Relaxed structures from a DFT study of the Ga vacancy at the threading screw (c-type) dislocation in GaN (P63mc)

They can include metastable forms and reference structures, such as a clean host or a free molecule. Learned potentials proposed many of the starting structures, and made any amorphous part.

The defect in the dipole's cell (Ga335N336, charge -1), relaxed in r2SCAN:
671
Lattice="17.5781 -19.2567 2.5678 20.6375 19.2567 -2.5087 0 0 10.3674" pbc="T T T"
N 15.369 13.29 -1.379
N 16.96 10.535 -1.336
N 23.303 10.566 -1.312
N 24.883 13.334 -1.297
N 20.128 10.557 -1.245
N 18.526 13.322 -1.181
N 21.705 13.329 -1.16
N 23.275 16.096 -0.99
Ga 13.753 8.685 -0.916
Ga 26.518 8.726 -0.909
N 20.092 16.089 -0.938
Ga 15.338 11.446 -0.794
Ga 15.352 5.943 -0.662
Ga 24.938 5.971 -0.707
Ga 16.941 8.702 -0.685
Ga 23.33 8.723 -0.681
Ga 24.917 11.476 -0.743
Ga 20.136 8.717 -0.605
Ga 18.525 11.464 -0.617
Ga 21.722 11.471 -0.601
Ga 16.911 14.213 -0.561
Ga 18.551 5.96 -0.517
Ga 21.747 5.969 -0.529
Ga 20.109 14.215 -0.455
Ga 23.307 14.222 -0.512
Ga 23.373 3.221 -0.374
N 4.24 3.236 -0.25
Ga 16.97 3.209 -0.334
Ga 20.17 3.218 -0.292
Ga 18.491 16.954 -0.225
Ga 21.685 16.964 -0.22
Ga 12.202 0.461 0.016
Ga 15.399 0.466 -0.014
Ga 18.596 0.469 -0.005
Ga 21.795 0.477 -0.001
N 32.807 3.221 0.009
N 7.489 3.224 0.057
N 9.261 0.385 0.232
Ga 2.623 2.287 0.234
Ga 23.444 -2.257 0.367
Ga 5.821 2.283 0.353
Ga 34.441 2.273 0.395
Ga 13.833 -2.28 0.476
N 9.051 5.942 0.5
N 31.227 5.973 0.463
Ga 26.726 -2.144 0.588
Ga 31.236 2.23 0.645
N 29.595 3.193 0.627
N 10.62 8.696 0.694
N 29.652 8.736 0.719
Ga 25.005 -4.995 0.764
N 8.944 -3.14 0.77
N 10.738 3.209 0.805
Ga 32.862 5.028 0.834
N 7.422 -5.918 0.911
Ga 12.245 -5.016 0.901
Ga 10.633 -2.242 0.932
Ga 9.049 2.382 0.869
Ga 7.391 5.028 0.871
N 28.068 5.961 0.893
N 28.814 -0.807 0.988
N 12.224 5.939 0.969
N 13.793 8.696 1.04
N 26.484 8.732 1.048
Ga 10.647 -7.762 1.131
Ga 26.55 -7.824 1.076
Ga 8.985 7.774 1.147
Ga 28.111 -5.122 1.193
N 31.386 -3.221 1.159
N 24.922 5.936 1.25
N 15.374 11.466 1.162
N 24.891 11.498 1.213
N 5.802 -3.16 1.311
N 26.554 3.11 1.289
Ga 29.697 4.997 1.287
N 15.376 5.92 1.295
N 16.96 8.698 1.271
N 20.137 8.711 1.35
N 23.316 8.717 1.274
N 18.541 11.474 1.338
Ga 29.739 -7.826 1.448
Ga 9.058 -4.98 1.355
Ga 29.652 -2.427 1.439
N 13.806 3.134 1.434
Ga 10.584 5.02 1.388
N 18.557 5.937 1.439
N 21.74 5.945 1.427
N 21.717 11.483 1.353
N 16.951 14.24 1.395
N 23.293 14.254 1.444
Ga 7.47 -7.767 1.485
N 34.487 -3.159 1.544
Ga 12.164 7.783 1.535
Ga 28.11 7.79 1.519
N 20.118 14.241 1.5
N 16.982 3.165 1.623
N 23.358 3.17 1.584
Ga 31.311 -5.067 1.696
N 7.157 -0.369 1.661
Ga 28.158 2.052 1.677
N 20.169 3.177 1.665
Ga 13.749 10.537 1.651
Ga 26.516 10.561 1.701
N 18.514 16.999 1.731
N 21.69 17.002 1.736
Ga 5.866 -5.03 1.777
N 4.153 -0.39 1.806
Ga 26.554 4.994 1.76
Ga 15.347 7.782 1.838
Ga 24.936 7.789 1.823
Ga 7.388 -2.252 1.884
N 1.01 -0.408 1.859
N 32.873 -0.378 1.9
N 36.061 -0.412 1.932
N 15.423 0.394 1.943
N 25.024 0.375 1.936
Ga 13.757 5.025 1.864
Ga 16.934 10.54 1.894
Ga 23.327 10.554 1.916
Ga 15.329 13.29 1.852
Ga 24.916 13.317 1.929
N 28.529 0.142 1.994
N 12.255 0.288 1.972
N 18.604 0.417 1.952
N 21.799 0.419 1.958
Ga 18.543 7.794 1.991
Ga 21.741 7.799 1.987
Ga 20.129 10.549 1.984
Ga 18.517 13.296 2.048
Ga 12.236 2.217 2.051
Ga 16.958 5.04 2.09
Ga 20.157 5.048 2.148
Ga 23.355 5.042 2.054
Ga 21.717 13.303 2.068
Ga 4.235 -2.28 2.186
Ga 32.854 -2.307 2.181
Ga 24.977 2.275 2.224
N 2.612 2.35 2.19
Ga 23.303 16.057 2.236
N 15.388 -16.027 2.313
N 18.6 -16.024 2.254
N 17.026 -2.335 2.272
N 20.223 -2.326 2.252
N 23.43 -2.33 2.33
Ga 8.802 0.341 2.307
Ga 15.393 2.287 2.311
N 5.799 2.378 2.302
Ga 20.1 16.045 2.289
N 13.841 -2.359 2.429
Ga 18.582 2.299 2.385
Ga 21.779 2.302 2.375
N 34.443 2.342 2.36
N 16.999 -13.285 2.502
N 20.209 -13.285 2.509
N 18.621 -5.067 2.478
N 21.821 -5.063 2.525
N 13.791 -13.281 2.649
N 18.609 -10.545 2.602
N 17.014 -7.807 2.625
N 20.217 -7.804 2.611
N 15.423 -5.075 2.578
N 26.675 -2.346 2.581
Ga 2.591 0.461 2.591
Ga 5.709 0.472 2.583
N 31.252 2.429 2.634
N 23.422 -13.295 2.69
N 15.405 -10.544 2.679
N 21.816 -10.546 2.68
N 23.418 -7.801 2.749
N 25.024 -5.054 2.725
Ga 13.854 -0.458 2.747
Ga 17.022 -0.451 2.692
Ga 20.21 -0.444 2.69
Ga 23.413 -0.436 2.707
Ga 34.512 0.443 2.713
Ga 37.649 0.454 2.676
Ga 17.003 -16.972 2.808
N 13.814 -7.808 2.789
Ga 26.638 -0.435 2.778
N 8.961 2.268 2.825
N 7.419 5.056 2.825
N 32.849 5.106 2.792
N 25.016 -10.558 2.914
N 12.199 -10.529 2.902
N 12.232 -5.086 2.854
N 10.678 -2.42 2.892
Ga 31.64 0.65 2.904
N 26.605 -7.805 3.034
Ga 18.633 -3.195 2.97
Ga 21.826 -3.185 3.003
Ga 4.197 3.211 2.976
Ga 15.411 -14.221 3.124
Ga 18.603 -14.219 3.059
Ga 21.789 -14.222 3.146
N 10.606 -7.765 3.089
Ga 15.453 -3.205 3.061
Ga 10.719 -0.533 3.102
N 9.031 7.761 3.105
Ga 17.015 -11.465 3.233
Ga 20.202 -11.462 3.236
Ga 17.036 -5.953 3.197
Ga 20.221 -5.945 3.175
N 28.207 -5.052 3.158
Ga 25.031 -3.159 3.159
Ga 32.887 3.25 3.23
N 29.63 5.03 3.247
Ga 15.433 -8.711 3.335
Ga 18.618 -8.706 3.251
Ga 21.803 -8.702 3.317
Ga 23.406 -5.935 3.299
N 9.004 -4.988 3.316
Ga 7.374 3.176 3.269
N 10.627 4.968 3.349
Ga 13.825 -11.461 3.38
Ga 23.383 -11.47 3.4
N 7.426 -7.75 3.443
N 29.785 -7.802 3.405
Ga 13.856 -5.967 3.377
Ga 12.304 -3.236 3.358
N 29.889 -2.332 3.384
Ga 24.975 -8.713 3.535
N 12.204 7.75 3.493
N 28.065 7.797 3.477
Ga 12.237 -8.698 3.562
Ga 26.556 -5.948 3.605
N 13.785 10.531 3.606
Ga 10.644 -11.465 3.668
Ga 10.652 -5.929 3.718
N 5.833 -4.978 3.736
N 31.378 -5.026 3.656
Ga 28.166 -3.187 3.686
N 27.939 2.183 3.714
N 26.463 5.028 3.718
Ga 8.979 5.922 3.724
Ga 31.272 5.951 3.685
N 26.48 10.568 3.657
N 7.419 -2.172 3.843
Ga 29.568 3.192 3.825
N 13.799 4.985 3.822
N 15.375 7.765 3.793
N 24.893 7.8 3.779
N 16.949 10.55 3.849
N 15.346 13.33 3.806
Ga 9.057 -8.694 3.888
Ga 28.148 -8.718 3.868
N 18.547 7.787 3.945
N 21.72 7.798 3.941
Ga 10.572 8.698 3.92
Ga 29.693 8.722 3.945
N 20.124 10.561 3.939
N 23.303 10.566 3.871
N 24.882 13.333 3.886
Ga 29.732 -5.965 4.036
Ga 9.074 -3.163 3.974
N 12.245 2.177 3.995
Ga 10.568 3.137 3.998
N 16.969 5.013 4.045
N 23.306 5.034 4.009
N 18.517 13.329 4.004
N 21.701 13.331 4.023
Ga 7.469 -5.929 4.137
N 4.238 -2.234 4.143
N 32.938 -2.249 4.14
Ga 29.68 -0.59 4.064
N 20.141 5.029 4.102
Ga 28.096 5.964 4.125
N 24.86 2.255 4.18
Ga 12.156 5.93 4.196
N 20.083 16.094 4.247
N 23.271 16.097 4.194
N 15.388 2.248 4.265
N 18.564 2.265 4.34
N 21.73 2.272 4.329
Ga 13.748 8.701 4.266
Ga 26.516 8.725 4.275
Ga 31.29 -3.222 4.418
Ga 15.327 11.473 4.387
Ga 24.916 11.476 4.441
Ga 5.884 -3.176 4.535
N 2.629 0.499 4.545
N 5.838 0.531 4.516
Ga 26.496 3.224 4.486
Ga 15.348 5.95 4.521
Ga 24.928 5.973 4.474
Ga 16.936 8.712 4.498
Ga 23.328 8.723 4.501
N 16.985 -0.488 4.647
N 20.168 -0.482 4.644
N 37.653 0.492 4.632
Ga 20.132 8.72 4.579
Ga 18.52 11.47 4.567
Ga 21.72 11.472 4.582
Ga 16.901 14.227 4.626
N 13.78 -0.505 4.704
N 23.324 -0.487 4.663
N 26.411 -0.498 4.723
N 31.303 0.443 4.742
N 34.47 0.482 4.671
Ga 13.75 3.198 4.655
Ga 18.546 5.965 4.666
Ga 21.74 5.974 4.654
Ga 20.104 14.219 4.729
Ga 23.305 14.223 4.672
N 17 -16.916 4.766
Ga 34.48 -3.219 4.765
Ga 16.963 3.212 4.849
Ga 23.338 3.231 4.811
N 18.609 -3.223 4.926
Ga 7.5 -0.405 4.899
N 4.241 3.236 4.933
Ga 20.155 3.222 4.892
N 18.601 -14.173 5.014
N 15.399 -3.226 5.018
N 21.816 -3.222 4.962
Ga 4.245 -0.451 5.039
Ga 27.982 0.531 4.979
Ga 18.478 16.964 4.961
Ga 21.679 16.966 4.964
N 15.402 -14.175 5.081
N 21.797 -14.169 5.1
N 20.219 -5.961 5.13
N 25.031 -3.218 5.129
Ga 1.04 -0.461 5.089
N 10.463 -0.405 5.084
N 17.006 -11.437 5.187
N 20.208 -11.437 5.19
N 18.613 -8.699 5.205
N 17.011 -5.96 5.152
Ga 32.884 -0.514 5.171
Ga 36.068 -0.473 5.172
Ga 12.2 0.462 5.2
Ga 15.394 0.467 5.17
Ga 18.583 0.47 5.179
Ga 21.757 0.478 5.184
Ga 24.889 0.504 5.168
N 7.489 3.223 5.241
N 32.819 3.237 5.185
N 13.806 -11.428 5.335
N 15.407 -8.695 5.29
N 21.818 -8.703 5.272
N 13.798 -5.955 5.334
N 23.428 -5.962 5.258
N 12.168 -3.2 5.322
N 23.409 -11.453 5.354
N 9.259 0.384 5.415
Ga 2.624 2.287 5.418
Ga 15.416 -16.051 5.539
Ga 18.596 -16.048 5.482
N 12.198 -8.691 5.518
N 25.016 -8.722 5.49
Ga 17.019 -2.281 5.5
Ga 20.212 -2.276 5.481
Ga 5.821 2.283 5.536
N 10.604 -11.453 5.625
N 26.619 -5.96 5.559
Ga 23.402 -2.263 5.556
Ga 34.451 2.274 5.583
N 31.232 5.982 5.641
Ga 17.01 -13.296 5.73
Ga 20.192 -13.293 5.738
N 10.588 -5.927 5.678
Ga 18.621 -5.028 5.708
N 28.272 -3.146 5.654
Ga 13.83 -2.28 5.66
N 9.05 5.942 5.683
Ga 18.609 -10.538 5.832
N 9.015 -8.691 5.845
N 28.198 -8.732 5.824
Ga 20.21 -7.781 5.841
Ga 15.432 -5.032 5.808
Ga 21.809 -5.023 5.754
Ga 26.564 -2.221 5.812
N 29.572 3.231 5.77
Ga 13.832 -13.283 5.876
Ga 23.375 -13.304 5.915
Ga 15.425 -10.536 5.908
Ga 21.795 -10.539 5.909
Ga 17.023 -7.783 5.855
Ga 31.249 2.307 5.863
N 10.618 8.695 5.877
N 29.651 8.74 5.902
Ga 13.833 -7.783 6.018
Ga 23.395 -7.779 5.978
N 29.788 -5.955 5.987
Ga 24.985 -5.002 5.962
N 8.943 -3.141 5.954
N 10.737 3.208 5.988
Ga 32.87 5.042 6.03
Ga 24.978 -10.555 6.14
Ga 12.233 -10.537 6.127
N 7.422 -5.919 6.094
Ga 12.243 -5.018 6.085
Ga 10.632 -2.242 6.116
Ga 9.048 2.381 6.053
Ga 7.391 5.027 6.054
N 28.055 5.975 6.079
N 12.222 5.939 6.152
N 13.791 8.696 6.222
N 26.478 8.74 6.231
Ga 10.645 -7.765 6.315
Ga 26.567 -7.782 6.258
Ga 28.147 -4.982 6.345
Ga 8.983 7.773 6.33
N 15.373 11.465 6.342
N 31.29 -3.1 6.379
N 26.447 3.205 6.429
N 24.893 5.97 6.428
N 24.889 11.502 6.397
Ga 9.056 -4.981 6.538
N 5.801 -3.161 6.495
Ga 29.704 5.038 6.47
N 15.374 5.92 6.478
N 16.958 8.699 6.453
N 20.132 8.715 6.533
N 23.306 8.73 6.455
N 18.538 11.479 6.522
N 21.713 11.488 6.536
Ga 29.731 -7.784 6.631
N 13.804 3.134 6.617
Ga 10.583 5.019 6.571
N 18.553 5.939 6.622
N 21.729 5.954 6.609
N 16.945 14.249 6.581
N 23.292 14.257 6.627
Ga 7.469 -7.769 6.669
N 34.469 -3.146 6.726
Ga 12.163 7.782 6.718
Ga 28.107 7.803 6.707
N 20.115 14.245 6.683
N 7.155 -0.37 6.844
N 16.979 3.165 6.807
N 20.159 3.181 6.849
N 23.331 3.188 6.768
Ga 13.748 10.537 6.831
Ga 31.284 -4.999 6.871
Ga 29.661 -2.104 6.851
N 28.136 0.434 6.924
Ga 26.514 10.567 6.885
N 18.51 17.001 6.915
N 21.688 17.004 6.919
Ga 5.865 -5.03 6.961
N 0.999 -0.407 7.045
N 4.149 -0.39 6.99
Ga 28.096 2.389 6.98
Ga 13.756 5.025 7.048
Ga 26.515 5.053 6.965
Ga 15.346 7.782 7.021
Ga 24.924 7.811 7.011
Ga 15.329 13.285 7.032
Ga 7.387 -2.253 7.068
N 36.027 -0.401 7.129
N 32.8 -0.344 7.124
N 15.42 0.394 7.126
N 18.599 0.418 7.136
N 21.787 0.423 7.141
N 24.979 0.419 7.123
Ga 16.934 10.54 7.077
Ga 23.323 10.562 7.1
Ga 24.915 13.32 7.113
N 12.253 0.288 7.156
Ga 12.236 2.217 7.235
Ga 23.342 5.057 7.242
Ga 18.541 7.795 7.174
Ga 21.735 7.806 7.171
Ga 20.126 10.553 7.168
Ga 18.514 13.301 7.23
Ga 16.956 5.041 7.274
Ga 20.152 5.051 7.333
Ga 21.714 13.307 7.251
N 18.603 -16.022 7.437
Ga 4.232 -2.28 7.37
N 20.22 -2.325 7.437
Ga 32.846 -2.27 7.377
N 2.61 2.349 7.374
Ga 24.949 2.315 7.433
Ga 23.302 16.059 7.42
N 15.393 -16.024 7.495
N 17.025 -2.335 7.456
N 23.428 -2.321 7.515
N 29.342 -0.198 7.471
Ga 8.8 0.34 7.491
Ga 15.391 2.287 7.495
N 5.797 2.376 7.486
N 34.444 2.35 7.539
Ga 20.097 16.049 7.472
N 13.84 -2.359 7.612
Ga 18.578 2.299 7.571
Ga 21.767 2.307 7.561
N 17.001 -13.284 7.685
N 20.209 -13.284 7.693
N 18.62 -5.067 7.662
N 21.82 -5.061 7.709
N 13.795 -13.277 7.832
N 18.609 -10.544 7.786
N 17.014 -7.806 7.808
N 20.216 -7.803 7.795
N 15.423 -5.075 7.762
N 26.656 -2.323 7.763
Ga 2.584 0.46 7.776
Ga 5.707 0.471 7.767
N 31.248 2.436 7.818
N 23.421 -13.296 7.873
N 15.406 -10.543 7.862
N 21.815 -10.546 7.864
N 23.416 -7.8 7.933
N 25.016 -5.045 7.917
Ga 13.853 -0.457 7.932
Ga 17.02 -0.45 7.876
Ga 20.206 -0.442 7.877
Ga 23.405 -0.425 7.911
Ga 34.428 0.455 7.901
Ga 37.627 0.456 7.861
Ga 17.007 -16.971 7.993
N 13.814 -7.807 7.972
N 12.231 -5.086 8.038
Ga 26.609 -0.369 8.015
Ga 31.216 0.554 7.96
N 8.961 2.265 8.009
N 7.418 5.052 8.008
N 32.857 5.094 7.984
N 25.013 -10.562 8.095
N 12.201 -10.526 8.083
N 10.677 -2.42 8.076
Ga 18.604 -14.218 8.244
N 26.599 -7.816 8.21
Ga 15.453 -3.204 8.245
Ga 18.632 -3.195 8.155
Ga 21.828 -3.181 8.191
Ga 4.195 3.209 8.16
Ga 15.415 -14.219 8.309
Ga 21.789 -14.222 8.33
N 10.606 -7.764 8.272
N 28.199 -5.088 8.291
Ga 10.718 -0.533 8.285
N 9.028 7.752 8.288
Ga 17.016 -11.464 8.417
Ga 20.202 -11.462 8.42
Ga 18.618 -8.705 8.435
Ga 17.036 -5.953 8.381
Ga 20.22 -5.944 8.359
Ga 25.031 -3.146 8.386
Ga 32.874 3.213 8.415
N 29.671 5.095 8.423
Ga 15.433 -8.71 8.519
Ga 21.801 -8.702 8.501
Ga 23.402 -5.934 8.489
N 9.004 -4.987 8.5
Ga 12.304 -3.236 8.542
Ga 7.374 3.173 8.453
N 10.628 4.964 8.533
Ga 13.828 -11.457 8.565
Ga 23.381 -11.472 8.582
N 29.781 -7.802 8.587
N 7.426 -7.748 8.627
Ga 13.856 -5.966 8.561
Ga 12.238 -8.694 8.744
Ga 24.972 -8.719 8.715
N 12.206 7.74 8.677
N 28.068 7.809 8.662
Ga 26.554 -5.964 8.776
N 31.375 -5.038 8.822
N 29.827 -2.318 8.814
N 28.058 2.39 8.832
N 13.796 10.507 8.787
N 26.481 10.571 8.841
Ga 10.647 -11.454 8.85
Ga 10.652 -5.928 8.902
N 5.833 -4.977 8.92
Ga 28.152 -3.27 8.888
N 26.466 5.045 8.916
Ga 8.978 5.916 8.907
Ga 31.3 5.979 8.871
N 7.419 -2.172 9.027
Ga 29.657 3.262 9.033
N 13.801 4.981 9.006
N 15.381 7.756 8.977
N 24.892 7.805 8.966
Ga 9.057 -8.69 9.072
Ga 28.145 -8.72 9.05
N 18.552 7.78 9.128
N 21.723 7.796 9.125
Ga 10.571 8.682 9.104
Ga 29.698 8.727 9.129
Ga 29.728 -5.967 9.222
Ga 9.074 -3.162 9.158
N 12.247 2.175 9.18
Ga 10.569 3.133 9.182
N 16.974 5.009 9.229
N 23.313 5.034 9.195
Ga 7.469 -5.927 9.321
N 4.237 -2.233 9.326
N 32.934 -2.231 9.322
N 20.146 5.026 9.286
Ga 28.108 5.968 9.301
N 15.393 2.246 9.449
N 24.919 2.275 9.38
Ga 12.158 5.923 9.38
N 18.574 2.265 9.525
N 21.751 2.274 9.514
Ga 31.313 -3.248 9.591
Ga 29.393 -0.506 9.582
Ga 5.883 -3.175 9.719
N 2.624 0.499 9.729
N 5.836 0.531 9.7
Ga 26.595 3.192 9.689
N 16.994 -0.487 9.832
N 20.19 -0.477 9.832
N 37.637 0.492 9.816
Ga 13.753 3.195 9.84
N 16.998 -16.915 9.949
N 13.784 -0.505 9.888
N 23.379 -0.468 9.862
N 26.582 -0.47 9.896
N 31.158 0.473 9.925
N 34.425 0.486 9.856
Ga 34.471 -3.206 9.952
N 18.617 -3.219 10.11
N 21.835 -3.214 10.148
Ga 7.5 -0.404 10.082
N 18.602 -14.174 10.198
N 15.403 -3.224 10.201
Ga 4.242 -0.45 10.222
N 15.407 -14.175 10.264
N 21.795 -14.172 10.283
N 17.014 -5.959 10.336
N 20.223 -5.958 10.314
N 25.079 -3.202 10.339
Ga 1.03 -0.459 10.27
Ga 32.78 -0.467 10.284
Ga 36.037 -0.467 10.338
N 10.465 -0.404 10.267
Ga 25.04 0.471 10.322
N 17.008 -11.437 10.371
N 20.208 -11.438 10.374
N 18.614 -8.698 10.389
N 23.431 -5.962 10.445
N 23.404 -11.461 10.536
N 13.809 -11.429 10.519
N 15.409 -8.694 10.474
N 21.817 -8.704 10.456
N 13.801 -5.951 10.517
N 12.17 -3.199 10.506
Ga 15.411 -16.053 10.722
Ga 18.595 -16.049 10.665
N 12.203 -8.683 10.701
N 25.002 -8.747 10.671
N 26.591 -6.033 10.732
Ga 17.025 -2.28 10.684
Ga 20.226 -2.274 10.663
N 10.618 -11.43 10.806
N 28.21 -3.41 10.813
Ga 17.011 -13.296 10.914
Ga 20.192 -13.294 10.922
N 10.589 -5.924 10.862
Ga 18.625 -5.026 10.891
Ga 21.817 -5.017 10.937
Ga 18.61 -10.537 11.016
N 28.194 -8.754 11.008
N 9.017 -8.686 11.028
Ga 17.025 -7.782 11.038
Ga 20.212 -7.779 11.024
Ga 15.434 -5.03 10.992
Ga 13.835 -13.288 11.06
Ga 23.372 -13.309 11.099
Ga 15.427 -10.536 11.092
Ga 21.794 -10.54 11.092
Ga 13.837 -7.779 11.202
Ga 23.396 -7.779 11.16
N 29.797 -6.01 11.181
Ga 24.972 -10.57 11.324
Ga 12.242 -10.526 11.312
